Relaxed point defects in Sc3AlO6 (R-3)

Each is one defect in a periodic cell, named by the atoms that it adds and removes. Nearby atoms may have rearranged, and its site needn't be the most stable one. Unless it was free, the lattice is the bulk crystal's, which may come from another functional.

One Sc vacancy (Al8O48Sc23, charge -3), loosely relaxed in r2SCAN:
79
Lattice="0 0 -10.0985 -8.6811 5.0121 -3.3662 8.6811 5.0121 -3.3662" pbc="T T T"
O 0.567 8.619 -15.672
Sc -1.358 8.355 -14.775
O 2.696 7.703 -14.158
O -3.697 6.006 -14.122
O -4.995 4.016 -12.783
O 3.714 4.023 -12.782
O -0.992 8.69 -12.769
O 7.117 5.043 -12.456
O 0.569 3.631 -12.312
O -1.496 5.217 -12.33
O 0.9 6.198 -12.316
Sc 5.235 5.576 -12.152
Sc 2.199 7.842 -12.176
Sc -3.553 5.485 -12.142
Al 4.343 2.523 -11.769
Sc -1.333 3.322 -11.377
Sc -6.573 4.723 -11.406
Sc 2.161 4.699 -11.41
Sc -0.795 7.022 -11.392
O 3.375 6.34 -11.258
O -5.253 6.328 -11.234
O -2.856 7.297 -11.248
O 2.712 2.728 -10.782
O -3.366 3.805 -10.778
O 5.323 3.822 -10.764
O 0.654 8.498 -10.802
Al -0.023 0.046 -10.06
Al -4.348 7.503 -10.083
Al 4.326 7.517 -10.114
O -0.965 3.928 -9.549
O 1.653 4.862 -9.454
O -7.05 4.82 -9.414
O -0.644 6.584 -9.406
O 1.038 1.12 -9.032
O -3.749 6.112 -8.92
O 4.889 6.114 -8.935
O 2.871 7.713 -8.915
Sc 2.084 2.797 -8.77
Sc -2.873 4.117 -8.762
Sc 5.681 4.194 -8.789
Sc 0.8 8.027 -8.807
Al 0.013 5.009 -8.42
Sc -5.681 5.814 -8.015
Sc 2.97 5.785 -8.037
Sc -2.186 7.198 -8.029
O -2.951 2.313 -7.918
O -4.96 3.907 -7.866
O 3.785 3.871 -7.9
O -0.899 8.841 -7.947
O 0.812 3.68 -7.391
O 7.013 5.144 -7.371
O -1.601 5.233 -7.39
O 0.988 6.392 -7.434
O 3.343 6.19 -6.056
O -5.299 6.206 -6.027
O -2.715 7.297 -6.04
O -0.648 1.5 -5.894
O 2.851 2.692 -5.558
Sc 0.726 2.956 -5.559
O -3.428 3.697 -5.572
O 5.24 3.681 -5.547
Sc -2.146 5.324 -5.429
Sc 6.529 5.333 -5.4
Sc 1.34 6.707 -5.445
Al 4.341 7.514 -5.054
Al -0.007 0.01 -5.033
Sc -2.168 2.159 -4.717
Sc -5.138 4.519 -4.665
Sc 3.522 4.51 -4.647
O -7.194 4.8 -4.567
O -0.919 3.836 -4.54
O 1.48 4.808 -4.526
O -0.567 6.396 -4.545
O 4.957 6.016 -4.06
O 1.033 1.262 -3.989
Al 0.001 5.003 -3.384
O -2.717 2.298 -2.7
Sc 1.356 1.697 -2.046
O -0.562 1.394 -1.186

One Sc vacancy (Al8O48Sc23, charge -2, atomic moments summing to 0.9 μB), loosely relaxed in r2SCAN:
79
Lattice="0 0 -10.0985 -8.6811 5.0121 -3.3662 8.6811 5.0121 -3.3662" pbc="T T T"
O 0.562 8.618 -15.673
Sc -1.357 8.346 -14.775
O 2.698 7.701 -14.155
O -4.994 4.015 -12.78
O 3.712 4.023 -12.783
O -0.991 8.696 -12.772
O 7.116 5.051 -12.444
O 0.571 3.629 -12.312
O -1.493 5.216 -12.326
O 0.913 6.195 -12.313
Sc 5.224 5.529 -12.166
Sc 2.208 7.832 -12.177
Sc -3.552 5.489 -12.147
Al 4.337 2.515 -11.774
Al 0.005 9.995 -11.769
Sc -1.334 3.323 -11.377
Sc -6.57 4.72 -11.411
Sc 2.16 4.694 -11.406
Sc -0.794 7.014 -11.392
O 3.407 6.34 -11.256
O -2.854 7.302 -11.253
O -5.253 6.328 -11.237
O 2.704 2.719 -10.792
O -3.363 3.806 -10.774
O 5.318 3.815 -10.763
O 0.662 8.489 -10.798
Al -0.025 0.049 -10.058
Al -4.346 7.507 -10.091
Al 4.32 7.516 -10.083
O -0.967 3.918 -9.533
O -7.044 4.811 -9.41
O 1.653 4.854 -9.445
O -0.65 6.579 -9.406
O 1.034 1.119 -9.027
O -3.753 6.114 -8.925
O 4.898 6.122 -8.926
O 2.866 7.715 -8.913
Sc 2.093 2.786 -8.787
Sc -2.878 4.154 -8.778
Sc 5.677 4.192 -8.791
Sc 0.796 8.024 -8.801
Al 0.008 5.02 -8.421
Sc -5.677 5.81 -8.033
Sc 2.972 5.788 -8.032
Sc -2.188 7.206 -8.027
O -2.935 2.305 -7.904
O -4.918 3.891 -7.88
O 3.776 3.872 -7.901
O -0.904 8.843 -7.942
O 0.786 3.669 -7.392
O -1.608 5.233 -7.391
O 7.031 5.173 -7.39
O 0.987 6.377 -7.429
O 3.345 6.191 -6.055
O -5.32 6.203 -6.047
O -2.721 7.298 -6.041
O -0.631 1.514 -5.897
O 2.854 2.694 -5.558
O -3.431 3.695 -5.564
O 5.245 3.684 -5.558
Sc 0.761 3.002 -5.538
Sc -2.147 5.33 -5.428
Sc 6.533 5.33 -5.404
Sc 1.34 6.712 -5.442
Al 4.335 7.514 -5.048
Sc -2.201 2.186 -4.675
Sc -5.15 4.524 -4.658
Sc 3.532 4.517 -4.654
O -7.202 4.803 -4.571
O -0.92 3.831 -4.536
O 1.483 4.808 -4.528
O -0.567 6.393 -4.541
O 4.965 6.012 -4.059
O 0.998 1.282 -4.029
O -3.707 6.004 -4.032
Al 0.002 5.005 -3.38
O -2.718 2.304 -2.69
Sc 1.345 1.697 -2.052
O -0.566 1.396 -1.187

One Al vacancy (Al7O48Sc24, charge -2, atomic moments summing to 0.9 μB), loosely relaxed in r2SCAN:
79
Lattice="0 0 -10.0985 -8.6811 5.0121 -3.3662 8.6811 5.0121 -3.3662" pbc="T T T"
O 0.567 8.633 -15.679
Sc -1.355 8.314 -14.797
O 2.703 7.684 -14.197
O -3.672 6.017 -14.136
Al 0 5.015 -13.465
O -4.959 4.022 -12.793
O -1.107 8.48 -12.832
O 0.931 6.197 -12.362
O -1.471 5.235 -12.287
O 7.19 5.219 -12.315
O 0.561 3.651 -12.249
Sc -3.517 5.519 -12.159
Sc 5.126 5.507 -12.159
Sc 2.193 7.901 -12.176
Al -4.341 2.509 -11.781
Al 4.341 2.509 -11.782
Sc -1.353 3.328 -11.401
Sc -6.509 4.7 -11.419
Sc 2.145 4.729 -11.408
Sc -0.742 7.063 -11.379
O -5.233 6.36 -11.323
O 3.416 6.354 -11.277
O -2.847 7.308 -11.206
O 2.717 2.727 -10.775
O -3.375 3.843 -10.765
O 5.312 3.836 -10.817
O 0.795 8.29 -10.726
Al 0 0.002 -10.099
O -6.768 4.826 -9.484
O -0.999 3.718 -9.424
O 1.639 4.845 -9.433
O -0.676 6.516 -9.366
O 4.893 6.126 -8.995
O 0.923 1.19 -8.945
O -3.791 6.133 -8.928
O 2.88 7.717 -8.883
Sc 2.206 2.836 -8.795
Sc -3.019 4.22 -8.79
Sc 5.741 4.198 -8.786
Sc 0.806 7.992 -8.779
Al 0 5.015 -8.416
Sc -0.806 2.036 -8.053
Sc -5.739 5.832 -8.046
Sc 3.017 5.809 -8.04
Sc -2.207 7.193 -8.036
O -2.879 2.312 -7.948
O 3.791 3.896 -7.905
O -0.923 8.839 -7.886
O -4.894 3.903 -7.836
O 0.676 3.513 -7.466
O -1.639 5.184 -7.398
O 0.998 6.311 -7.407
O 6.768 5.202 -7.348
Al -4.341 2.509 -6.733
Al 4.341 2.508 -6.733
O -0.794 1.739 -6.105
O 3.375 6.186 -6.065
O -2.716 7.302 -6.055
O -5.311 6.193 -6.013
O 2.847 2.721 -5.627
O -3.416 3.674 -5.554
Sc 0.742 2.967 -5.452
O 5.234 3.669 -5.509
Sc -2.145 5.3 -5.424
Sc 6.509 5.329 -5.412
Sc 1.352 6.701 -5.43
Sc -2.193 2.128 -4.654
Sc -5.126 4.522 -4.671
Sc 3.517 4.509 -4.672
O -0.562 6.379 -4.581
O -0.931 3.831 -4.469
O -7.191 4.809 -4.517
O 1.471 4.795 -4.543
O 1.108 1.551 -3.998
O 4.96 6.006 -4.039
O 3.673 4.012 -2.695
O -2.704 2.344 -2.634
Sc 1.355 1.716 -2.034
O -0.567 1.396 -1.153

One interstitial O atom (Al8O49Sc24, charge -1, atomic moments summing to 0.9 μB), loosely relaxed in r2SCAN:
81
Lattice="0 0 -10.0985 -8.6811 5.0121 -3.3662 8.6811 5.0121 -3.3662" pbc="T T T"
Al -4.282 7.541 -15.16
Sc -1.258 8.432 -14.745
O 2.629 7.755 -14.167
O -3.677 6.021 -14.139
Al 0.004 5.045 -13.455
O -5.016 4.043 -12.798
O 3.717 4.03 -12.803
O -1.027 8.648 -12.654
O 7.126 5.214 -12.618
O 0.582 3.656 -12.292
O -1.496 5.218 -12.297
O 0.92 6.207 -12.286
Sc -3.58 5.493 -12.153
Sc 5.149 5.511 -12.219
Sc 2.206 7.842 -12.142
Al -4.389 2.544 -11.794
Sc -1.351 3.313 -11.413
Sc -6.673 4.72 -11.379
Sc 2.163 4.706 -11.408
Sc -0.814 7.002 -11.37
O 3.439 6.334 -11.264
O -5.319 6.323 -11.244
O -2.896 7.288 -11.239
O 2.789 2.753 -10.805
O -3.377 3.828 -10.773
O 5.401 3.87 -10.801
O 0.658 8.479 -10.752
Al 4.368 7.499 -10.089
O -0.992 3.659 -9.433
O 1.633 4.79 -9.437
O -0.653 6.471 -9.412
O 0.952 1.247 -9.254
O -6.974 4.809 -9.288
Sc 2.199 2.81 -8.852
O -3.771 6.119 -8.931
O 4.916 6.124 -8.919
O 2.876 7.693 -8.927
Sc -2.966 4.177 -8.787
Sc 5.69 4.192 -8.776
Sc 0.81 7.959 -8.798
Al -0.008 4.951 -8.428
O -0.922 8.832 -8.063
Sc -0.749 1.886 -8.012
Sc -5.656 5.818 -8.004
Sc 2.994 5.8 -8.042
Sc -2.192 7.198 -8.047
O -2.816 2.256 -7.879
O -4.863 3.872 -7.872
O 3.767 3.881 -7.898
O 0 0.002 -7.509
O 0.652 3.412 -7.435
O -1.627 5.186 -7.406
O 7.015 5.215 -7.386
O 0.99 6.234 -7.438
Al 4.311 2.493 -6.722
O 3.333 6.216 -6.071
O -2.671 7.334 -6.067
O -5.276 6.223 -6.046
O -0.677 1.577 -5.921
O 0.602 8.577 -5.884
O 2.847 2.705 -5.552
O -3.413 3.7 -5.565
O 5.224 3.687 -5.56
Sc 1.335 6.714 -5.486
Sc 0.787 3 -5.41
Sc 6.489 5.343 -5.431
Sc -2.132 5.366 -5.419
Al 0.001 0 -4.965
Sc -5.137 4.526 -4.68
Sc 3.526 4.532 -4.675
O -7.187 4.809 -4.697
Sc -2.21 2.217 -4.638
O -0.92 3.875 -4.505
O 1.477 4.822 -4.532
O -0.544 6.457 -4.511
O 4.904 6.051 -4.073
O 1.01 1.342 -4.019
O -2.751 2.343 -2.68
Sc 1.384 1.732 -2.064
O -0.572 1.395 -1.332
Al 0 0 -0.186

One interstitial Sc atom (Al8O48Sc25, charge +3), loosely relaxed in r2SCAN:
81
Lattice="0 0 -10.0985 -8.6811 5.0121 -3.3662 8.6811 5.0121 -3.3662" pbc="T T T"
O 0.569 8.667 -15.517
Sc -1.569 8.081 -14.962
O 2.782 7.728 -14.181
Al 8.68 5.011 -13.441
O 3.658 4.016 -12.776
O -0.971 8.698 -12.834
O 0.928 6.219 -12.368
O 0.563 3.624 -12.324
O -1.45 5.236 -12.346
Sc -3.457 5.548 -12.266
O 7.221 5.197 -12.15
Sc 5.103 5.493 -12.153
Sc 2.225 7.822 -12.202
Sc -6.215 4.624 -11.593
Sc -1.353 3.331 -11.478
Sc 2.117 4.705 -11.404
O -5.194 6.335 -11.351
Sc -0.766 7.002 -11.396
Al 0.001 10.021 -11.392
O 3.416 6.343 -11.29
O -2.814 7.324 -11.286
O -3.363 3.852 -10.865
O 2.667 2.691 -10.767
O 5.303 3.747 -10.815
O 0.683 8.505 -10.746
Al 4.33 7.523 -10.14
O -0.995 3.827 -9.533
O -7.048 4.832 -9.468
O 1.649 4.846 -9.41
O -0.621 6.58 -9.417
O -3.812 6.149 -8.981
O 4.922 6.109 -9.002
O 2.858 7.723 -8.957
Sc -3.078 4.255 -8.9
O 0.889 1.171 -8.785
Sc 2.205 2.856 -8.787
Sc 5.662 4.185 -8.837
Sc 0.819 8.009 -8.74
Al 0.016 5.089 -8.445
Sc -0.899 2.331 -8.229
Sc -2.211 7.187 -8.112
O -2.891 2.357 -7.986
Sc 3.016 5.838 -8.037
Sc -5.683 5.859 -8.031
O -4.937 3.925 -7.919
O 3.785 3.894 -7.925
O -0.928 8.824 -7.784
O -1.657 5.185 -7.499
O 0.595 3.557 -7.45
O 7.027 5.18 -7.382
O 0.996 6.368 -7.4
Sc 0 0 -7.232
Al 4.349 2.512 -6.774
O -2.817 7.248 -6.165
O -0.664 1.507 -6.104
O -5.39 6.197 -6.053
O 3.374 6.172 -6.043
O 2.829 2.706 -5.635
O -3.421 3.649 -5.614
O 5.259 3.687 -5.593
Sc 0.793 3.027 -5.471
Sc -2.147 5.231 -5.533
Sc 6.527 5.308 -5.375
Sc 1.371 6.684 -5.421
Al 4.399 7.464 -5.078
Sc -2.234 2.174 -4.665
Sc -5.121 4.516 -4.745
Sc 3.546 4.491 -4.671
O -0.931 3.786 -4.552
O 1.479 4.798 -4.559
O -0.597 6.342 -4.619
O -7.181 4.808 -4.42
O -3.664 5.995 -4.133
O 0.97 1.348 -4.015
O 5.017 5.975 -4.035
Al 0.001 5 -3.408
O -4.872 3.96 -2.799
O -2.674 2.257 -2.686
Sc 1.334 1.715 -2.009
Al 4.264 2.48 -1.712
O -0.576 1.401 -1.053

One interstitial Sc atom (Al8O48Sc25, charge +2, atomic moments summing to 0.9 μB), loosely relaxed in r2SCAN:
81
Lattice="0 0 -10.0985 -8.6811 5.0121 -3.3662 8.6811 5.0121 -3.3662" pbc="T T T"
O 0.556 8.652 -15.558
Sc -1.55 8.103 -14.936
O 2.768 7.719 -14.178
O 3.664 4.016 -12.786
O -0.983 8.699 -12.822
O 0.923 6.219 -12.362
O 0.564 3.627 -12.327
O -1.456 5.234 -12.34
Sc -3.467 5.536 -12.254
O 7.206 5.183 -12.193
Sc 5.11 5.497 -12.16
Sc 2.215 7.828 -12.201
Sc -1.345 3.327 -11.456
Sc -6.246 4.652 -11.545
Sc 2.122 4.706 -11.412
Sc -0.775 7.014 -11.405
O -5.19 6.349 -11.34
O 3.409 6.341 -11.291
O -2.82 7.323 -11.281
O -3.37 3.849 -10.855
O 2.678 2.698 -10.779
O 5.299 3.757 -10.814
O 0.671 8.508 -10.751
Al 4.326 7.52 -10.14
O -0.983 3.823 -9.531
O -7.047 4.835 -9.44
O 1.651 4.842 -9.42
O -0.626 6.571 -9.421
O -3.803 6.141 -8.975
O 4.918 6.112 -8.996
O 2.858 7.717 -8.958
O 0.923 1.181 -8.867
Sc -3.053 4.237 -8.89
Sc 2.205 2.849 -8.799
Sc 5.675 4.188 -8.837
Sc 0.815 8.002 -8.756
Al 0.017 5.072 -8.453
Sc -0.881 2.297 -8.144
Al 8.668 5.015 -8.061
Sc -2.205 7.184 -8.106
O -2.907 2.345 -7.983
Sc -5.681 5.849 -8.029
Sc 3.012 5.828 -8.041
O -4.937 3.92 -7.917
O 3.788 3.895 -7.92
O -0.928 8.823 -7.812
O -1.645 5.178 -7.485
O 0.627 3.557 -7.43
O 7.019 5.175 -7.371
O 0.994 6.359 -7.409
Sc 0.018 0.054 -7.288
Al 4.351 2.513 -6.768
O -2.8 7.251 -6.153
O -5.374 6.2 -6.054
O 3.368 6.174 -6.051
O -0.672 1.503 -6.03
O 2.836 2.704 -5.62
O -3.425 3.655 -5.616
O 5.255 3.681 -5.583
Sc 0.795 3.021 -5.453
Sc -2.149 5.239 -5.521
Sc 6.522 5.312 -5.379
Sc 1.366 6.694 -5.429
Al 4.385 7.475 -5.082
Sc -2.234 2.175 -4.66
Sc -5.126 4.512 -4.731
Sc 3.542 4.499 -4.674
O 1.477 4.803 -4.555
O -0.594 6.346 -4.608
O -0.933 3.795 -4.543
O -7.192 4.8 -4.477
O -3.666 5.998 -4.123
O 0.978 1.339 -4.008
O 5.006 5.98 -4.041
Al -0.003 5.004 -3.402
O -4.883 3.961 -2.795
O -2.682 2.264 -2.682
Sc 1.34 1.713 -2.019
Al 4.276 2.485 -1.714
O -0.572 1.389 -1.103
Al 0.004 0.002 -0.001

One interstitial Al atom (Al9O48Sc24, charge +3), loosely relaxed in r2SCAN:
81
Lattice="0 0 -10.0985 -8.6811 5.0121 -3.3662 8.6811 5.0121 -3.3662" pbc="T T T"
O 0.538 8.711 -15.36
Sc -1.555 8.086 -14.88
O 2.795 7.71 -14.16
O -0.923 8.812 -12.932
O 3.658 4.016 -12.762
O 0.924 6.203 -12.355
O 0.559 3.605 -12.324
O -1.448 5.222 -12.335
Sc -3.459 5.539 -12.25
Sc 2.199 7.817 -12.205
Sc 5.111 5.492 -12.128
O 7.276 5.203 -11.994
Sc -6.227 4.632 -11.51
Sc -1.344 3.325 -11.437
Sc 2.116 4.691 -11.393
Sc -0.76 7.014 -11.397
O -5.182 6.344 -11.329
O 3.411 6.34 -11.287
O -2.797 7.345 -11.309
O -3.352 3.844 -10.846
O 5.28 3.75 -10.795
O 0.662 8.519 -10.774
O 2.644 2.671 -10.748
Al -8.68 5.011 -10.643
Al 0 0.001 -10.005
O -7.173 4.819 -9.562
O -0.988 3.819 -9.496
O 1.649 4.85 -9.397
O -0.625 6.591 -9.417
O 4.911 6.124 -8.99
O -3.796 6.16 -8.969
O 2.844 7.738 -8.957
Sc -3.067 4.259 -8.886
Sc 2.199 2.854 -8.76
Sc 5.671 4.211 -8.838
Sc 0.807 8.032 -8.749
O 0.869 1.123 -8.63
Al 0.017 5.098 -8.432
Sc -0.896 2.317 -8.143
Sc -2.206 7.197 -8.07
O -2.902 2.365 -7.964
Sc 3.005 5.847 -8.026
Sc -5.69 5.861 -8.027
O -4.962 3.931 -7.944
O 3.785 3.901 -7.922
O -0.924 8.836 -7.729
O -1.652 5.195 -7.481
O 0.609 3.578 -7.426
O 7.049 5.193 -7.409
O 0.991 6.401 -7.383
Al -4.369 2.523 -6.769
Al 4.369 2.524 -6.769
O -0.587 1.401 -6.198
O -2.813 7.257 -6.131
O -5.395 6.188 -6.049
O 3.377 6.173 -6.031
O 2.849 2.711 -5.622
O -3.433 3.657 -5.604
O 5.281 3.694 -5.592
Sc 0.814 3.009 -5.471
Sc -2.152 5.241 -5.518
Sc 6.554 5.309 -5.384
Sc 1.371 6.693 -5.394
Al 4.408 7.462 -5.065
Al 0.004 0.002 -4.809
Sc -2.226 2.165 -4.662
Sc -5.129 4.514 -4.703
Sc 3.562 4.5 -4.659
O -0.921 3.762 -4.577
O 1.486 4.796 -4.556
O -0.595 6.326 -4.598
O -7.19 4.806 -4.363
O -3.674 5.994 -4.113
O 0.975 1.327 -4.041
O 5.049 5.966 -4.018
Al 0.001 4.979 -3.402
O -4.879 3.96 -2.763
O -2.661 2.257 -2.685
Sc 1.323 1.695 -2.016
Al 4.259 2.477 -1.699
O -0.566 1.395 -0.998

O in place of one Sc atom (Al8O49Sc23, charge +1, atomic moments summing to 1.7 μB), loosely relaxed in r2SCAN:
80
Lattice="0 0 -10.0985 -8.6811 5.0121 -3.3662 8.6811 5.0121 -3.3662" pbc="T T T"
O 0.576 8.624 -15.674
Al 4.331 7.52 -15.124
Sc -1.32 8.315 -14.749
O 2.706 7.696 -14.145
O -4.998 4.018 -12.77
O -0.951 8.726 -12.756
O 7.148 5.093 -12.421
O 0.588 3.626 -12.329
O -1.478 5.213 -12.322
O 0.954 6.184 -12.309
Sc 5.156 5.42 -12.197
Sc -3.544 5.495 -12.164
Sc 2.255 7.8 -12.175
Al 0.068 9.868 -11.672
Sc -1.319 3.322 -11.363
Sc -6.545 4.701 -11.391
Sc 2.163 4.682 -11.399
Sc -0.782 6.984 -11.383
O -5.249 6.328 -11.254
O 3.521 6.338 -11.258
O -2.835 7.317 -11.276
O 2.699 2.693 -10.82
O -3.353 3.82 -10.769
O 5.342 3.81 -10.762
O 0.711 8.454 -10.74
Al 0 0.065 -10.074
Al 4.285 7.524 -10.007
O -0.968 3.899 -9.513
O -7.045 4.783 -9.385
O 1.66 4.847 -9.442
O -0.66 6.597 -9.392
O 0.998 1.157 -8.978
O -3.749 6.14 -8.946
O 4.897 6.142 -8.906
O 2.842 7.722 -8.895
Sc 2.17 2.789 -8.845
Sc 5.696 4.21 -8.796
Sc -2.901 4.251 -8.822
Sc 0.793 8.009 -8.744
Al -0.018 5.049 -8.465
Sc -5.646 5.8 -8.071
Sc 2.983 5.786 -8.017
Sc -2.197 7.236 -8.011
O -4.795 3.836 -7.915
O 3.775 3.879 -7.918
O -0.916 8.869 -7.898
O -2.693 2.246 -7.824
O -1.282 1.944 -7.616
O 7.108 5.283 -7.463
O 0.734 3.613 -7.436
O -1.625 5.237 -7.407
O 0.982 6.299 -7.41
Al 4.35 2.511 -6.757
O -0.973 1.694 -6.31
O -5.356 6.193 -6.096
O 3.347 6.194 -6.042
O -2.707 7.32 -6.032
O 2.859 2.699 -5.576
O -3.444 3.699 -5.552
O 5.269 3.705 -5.6
Sc 0.816 3.032 -5.442
Sc -2.14 5.337 -5.444
Sc 6.549 5.343 -5.424
Sc 1.347 6.712 -5.431
Al -4.343 7.505 -5.053
Sc 3.56 4.521 -4.688
Sc -2.294 2.245 -4.568
Sc -5.166 4.55 -4.637
O 1.484 4.778 -4.554
O -0.916 3.797 -4.544
O -7.208 4.834 -4.541
O -0.559 6.383 -4.527
O 0.908 1.336 -4.171
O -3.712 5.999 -4.058
O 4.985 5.996 -4.046
Al 0.006 5 -3.371
O 3.715 4.015 -2.696
O -2.736 2.315 -2.647
Sc 1.332 1.705 -2.11
O -0.556 1.4 -1.204

O in place of one Sc atom (Al8O49Sc23, charge -1), loosely relaxed in r2SCAN:
80
Lattice="0 0 -10.0985 -8.6811 5.0121 -3.3662 8.6811 5.0121 -3.3662" pbc="T T T"
O 0.57 8.61 -15.673
Al 4.329 7.511 -15.122
Sc -1.339 8.333 -14.756
O 2.705 7.689 -14.143
O -4.994 4.01 -12.769
O -0.967 8.698 -12.745
O 7.119 5.025 -12.439
O 0.578 3.625 -12.306
O -1.485 5.212 -12.314
O 0.945 6.18 -12.302
Sc 5.212 5.423 -12.196
Sc 2.245 7.801 -12.175
Sc -3.55 5.49 -12.145
Al 0.043 9.9 -11.711
Sc -6.564 4.713 -11.408
Sc 2.173 4.678 -11.396
Sc -0.784 6.985 -11.374
Sc -1.324 3.33 -11.34
O 3.514 6.339 -11.269
O -2.838 7.308 -11.256
O -5.245 6.321 -11.225
O 2.692 2.696 -10.81
O 0.701 8.461 -10.768
O -3.369 3.81 -10.75
O 5.322 3.798 -10.749
Al -0.021 0.055 -10.05
Al -4.333 7.513 -10.103
Al 4.308 7.508 -10.023
O -0.98 3.919 -9.508
O 1.657 4.859 -9.458
O -7.054 4.788 -9.397
O -0.651 6.582 -9.39
O 1.036 1.11 -9.003
O -3.744 6.121 -8.927
O 4.884 6.134 -8.874
O 2.857 7.714 -8.905
Sc 2.098 2.78 -8.789
Sc -2.89 4.225 -8.789
Sc 5.688 4.207 -8.788
Sc 0.797 8.011 -8.766
Al 0.015 5.012 -8.406
Sc -5.672 5.808 -8.059
Sc 2.957 5.765 -8.011
Sc -2.183 7.223 -8.015
O -4.832 3.854 -7.904
O 3.79 3.865 -7.912
O -0.907 8.852 -7.943
O -2.764 2.205 -7.783
O -1.29 2.289 -7.429
O 0.851 3.687 -7.373
O -1.613 5.247 -7.384
O 7.093 5.254 -7.434
O 0.983 6.378 -7.416
O -0.926 1.622 -6.168
O -5.351 6.186 -6.079
O 3.343 6.181 -6.038
O -2.722 7.297 -6.03
O 2.87 2.692 -5.551
O -3.441 3.699 -5.554
O 5.262 3.697 -5.582
Sc 0.784 3.043 -5.522
Sc -2.145 5.337 -5.422
Sc 6.55 5.334 -5.406
Sc 1.34 6.711 -5.433
Al -4.352 7.501 -5.04
Sc 3.544 4.511 -4.666
Sc -2.265 2.237 -4.583
Sc -5.173 4.532 -4.642
O -7.21 4.816 -4.575
O -0.923 3.82 -4.526
O 1.482 4.787 -4.532
O -0.561 6.382 -4.525
O 0.918 1.319 -4.143
O 4.976 5.997 -4.051
O -3.723 5.994 -4.036
Al 0.006 4.994 -3.366
O 3.723 4 -2.689
O -2.731 2.312 -2.643
Sc 1.328 1.695 -2.099
O -0.561 1.402 -1.182

O in place of one Sc atom (Al8O49Sc23, charge -3), loosely relaxed in r2SCAN:
80
Lattice="0 0 -10.0985 -8.6811 5.0121 -3.3662 8.6811 5.0121 -3.3662" pbc="T T T"
O 0.578 8.632 -15.673
Sc -1.343 8.368 -14.771
O 2.712 7.71 -14.164
O -5.001 4.037 -12.796
O 3.721 4.042 -12.784
O -0.917 8.643 -12.749
O 7.115 5.033 -12.499
O -1.496 5.219 -12.363
O 0.568 3.632 -12.334
O 0.912 6.19 -12.335
Sc -3.552 5.522 -12.166
Sc 5.249 5.588 -12.152
Sc 2.229 7.828 -12.178
Al 4.353 2.537 -11.776
Al 0.088 9.928 -11.695
Sc -1.336 3.338 -11.386
Sc -6.556 4.734 -11.405
Sc 2.155 4.704 -11.405
Sc -0.791 7.002 -11.396
O -2.837 7.336 -11.28
O -5.246 6.347 -11.238
O 3.355 6.335 -11.231
O 2.712 2.736 -10.791
O -3.369 3.838 -10.816
O 5.341 3.823 -10.774
O 0.7 8.457 -10.773
Al -0.011 0.064 -10.066
Al 4.296 7.538 -10.107
O -0.974 3.94 -9.564
O -6.988 4.792 -9.397
O 1.631 4.855 -9.448
O -0.651 6.591 -9.402
O 1.039 1.13 -9.02
O -3.745 6.148 -8.943
O 4.768 6.156 -8.872
O 2.845 7.745 -8.894
Sc 2.098 2.805 -8.783
Sc -2.893 4.167 -8.81
Sc 5.751 4.304 -8.837
Sc 0.803 8.019 -8.78
Al -0.005 5.014 -8.426
O -3.077 2.385 -8.05
Sc -5.651 5.837 -8.032
Sc 2.952 5.782 -8.026
Sc -2.178 7.216 -8.036
O -0.89 8.855 -7.956
O 3.795 3.886 -7.924
O -4.988 3.945 -7.823
O 0.796 3.683 -7.384
O -1.615 5.236 -7.401
O 7.11 5.182 -7.363
O 0.963 6.389 -7.417
Al 4.361 2.534 -6.754
O -1.773 1.118 -6.439
O 3.336 6.201 -6.05
O -0.412 1.36 -5.976
O -5.299 6.234 -6.041
O -2.705 7.306 -6.05
O 2.88 2.736 -5.573
O -3.423 3.701 -5.581
O 5.264 3.711 -5.565
Sc 0.825 3.05 -5.539
Sc -2.144 5.333 -5.444
Sc 6.549 5.349 -5.402
Sc 1.347 6.728 -5.442
Sc -2.18 2.168 -4.723
Sc -5.146 4.533 -4.679
O -0.896 3.814 -4.583
Sc 3.562 4.546 -4.648
O -7.198 4.827 -4.575
O -0.561 6.391 -4.561
O 1.496 4.814 -4.536
O 4.975 6.037 -4.066
O 1.049 1.29 -4.032
O -3.695 6.016 -4.046
Al 0.005 5.006 -3.396
O -2.727 2.303 -2.713
Sc 1.365 1.712 -2.062
Al -4.338 2.518 -1.705
O -0.554 1.416 -1.19
